Relaxed crystal structures

Ba3Tm4O9 (R32), relaxed in HSE06:
{"group": "R32", "cell": {"a": 6.008, "c": 24.986}, "sites": [["Ba", "3a", 0, 0, 0], ["Ba", "6c", 0, 0, 0.4174], ["Tm", "6c", 0, 0, 0.1569], ["Tm", "6c", 0, 0, 0.2817], ["O", "9d", 0.5553, 0, 0], ["O", "18f", 0.0136, 0.4551, 0.4439]]}

TmAlO3 (Pnma), relaxed in HSE06:
{"group": "Pbnm", "cell": {"a": 5.096, "b": 5.319, "c": 7.298}, "sites": [["Tm", "4c", 0.9844, 0.0623, 0.25], ["Al", "4b", 0.5, 0, 0], ["O", "4c", 0.0953, 0.4717, 0.25], ["O", "8d", 0.7002, 0.2987, 0.0497]]}

Tm2SiO5 (C2/c), relaxed in HSE06:
{"group": "C2/c", "cell": {"a": 14.256, "b": 6.661, "c": 10.273, "beta": 122.12}, "sites": [["Tm", "8f", 0.5372, 0.7567, 0.4687], ["Tm", "8f", 0.1415, 0.3808, 0.8379], ["Si", "8f", 0.3177, 0.5915, 0.194], ["O", "8f", 0.4106, 0.5109, 0.3643], ["O", "8f", 0.3791, 0.7867, 0.1734], ["O", "8f", 0.2016, 0.6498, 0.177], ["O", "8f", 0.2978, 0.4254, 0.0663], ["O", "8f", 0.0165, 0.4054, 0.8959]]}

Tm2GeO5 (C2/c), relaxed in HSE06:
{"group": "C2/c", "cell": {"a": 14.627, "b": 6.763, "c": 10.403, "beta": 121.56}, "sites": [["Tm", "8f", 0.5388, 0.7584, 0.4742], ["Tm", "8f", 0.1385, 0.3792, 0.8412], ["Ge", "8f", 0.3151, 0.5958, 0.1924], ["O", "8f", 0.4165, 0.5184, 0.3707], ["O", "8f", 0.3778, 0.7964, 0.161], ["O", "8f", 0.1956, 0.6572, 0.1804], ["O", "8f", 0.2945, 0.4175, 0.06], ["O", "8f", 0.0143, 0.4061, 0.8939]]}

Tm2GeO5 (P21/c), relaxed in HSE06:
{"group": "P2_1/c", "cell": {"a": 9.207, "b": 6.784, "c": 6.694, "beta": 98.32}, "sites": [["Tm", "4e", 0.1528, 0.1432, 0.5252], ["Tm", "4e", 0.5338, 0.6189, 0.225], ["Ge", "4e", 0.2007, 0.6034, 0.5218], ["O", "4e", 0.2177, 0.4318, 0.7257], ["O", "4e", 0.1422, 0.4259, 0.3416], ["O", "4e", 0.3924, 0.6482, 0.538], ["O", "4e", 0.0956, 0.8146, 0.5144], ["O", "4e", 0.3957, 0.3794, 0.0864]]}

Tm2TiO5 (C2/c), relaxed in HSE06:
{"group": "C2/c", "cell": {"a": 15.062, "b": 6.791, "c": 10.252, "beta": 122.26}, "sites": [["Tm", "8f", 0.5337, 0.7615, 0.4646], ["Tm", "8f", 0.1346, 0.3694, 0.8386], ["Ti", "8f", 0.3119, 0.6005, 0.1904], ["O", "8f", 0.4147, 0.5113, 0.3713], ["O", "8f", 0.3845, 0.8051, 0.1734], ["O", "8f", 0.1889, 0.6562, 0.1749], ["O", "8f", 0.2944, 0.4218, 0.0511], ["O", "8f", 0.0169, 0.3973, 0.898]]}

Tm2TeO6 (P321), relaxed in r2SCAN:
{"group": "P321", "cell": {"a": 8.964, "c": 5.082}, "sites": [["Tm", "3e", 0.379, 0, 0], ["Tm", "3f", 0.7157, 0, 0.5], ["Te", "1a", 0, 0, 0], ["Te", "2d", "1/3", "2/3", 0.4974], ["O", "6g", 0.0803, 0.2023, 0.7869], ["O", "6g", 0.4131, 0.544, 0.713], ["O", "6g", 0.2368, 0.7743, 0.2806]]}

Tm2Ge2O7 (P41212), relaxed in r2SCAN:
{"group": "P4_12_12", "cell": {"a": 6.724, "c": 12.247}, "sites": [["Tm", "8b", 0.8729, 0.3555, 0.1356], ["Ge", "8b", 0.8991, 0.1502, 0.6179], ["O", "4a", 0.8041, 0.1959, 0.75], ["O", "8b", 0.0783, 0.9643, 0.6213], ["O", "8b", 0.0651, 0.3378, 0.5707], ["O", "8b", 0.6788, 0.1433, 0.5438]]}

Tm2Ge2O7 (P41212), relaxed in HSE06:
{"group": "P4_12_12", "cell": {"a": 6.734, "c": 12.259}, "sites": [["Tm", "8b", 0.8733, 0.3558, 0.1352], ["Ge", "8b", 0.9, 0.1498, 0.6178], ["O", "4a", 0.807, 0.193, 0.75], ["O", "8b", 0.0787, 0.9644, 0.6207], ["O", "8b", 0.0648, 0.3374, 0.5706], ["O", "8b", 0.6796, 0.1423, 0.5443]]}

Tm2GeO5 (Pnma), relaxed in HSE06:
{"group": "Pnma", "cell": {"a": 10.109, "b": 3.627, "c": 10.907}, "sites": [["Tm", "4c", 0.1106, 0.25, 0.2204], ["Tm", "4c", 0.136, 0.25, 0.5549], ["Ge", "4c", 0.1757, 0.25, 0.8783], ["O", "4c", 0.0079, 0.25, 0.8445], ["O", "4c", 0.2243, 0.25, 0.0373], ["O", "4c", 0.2577, 0.25, 0.7296], ["O", "4c", 0.2672, 0.25, 0.3808], ["O", "4c", 0.4926, 0.25, 0.1051]]}
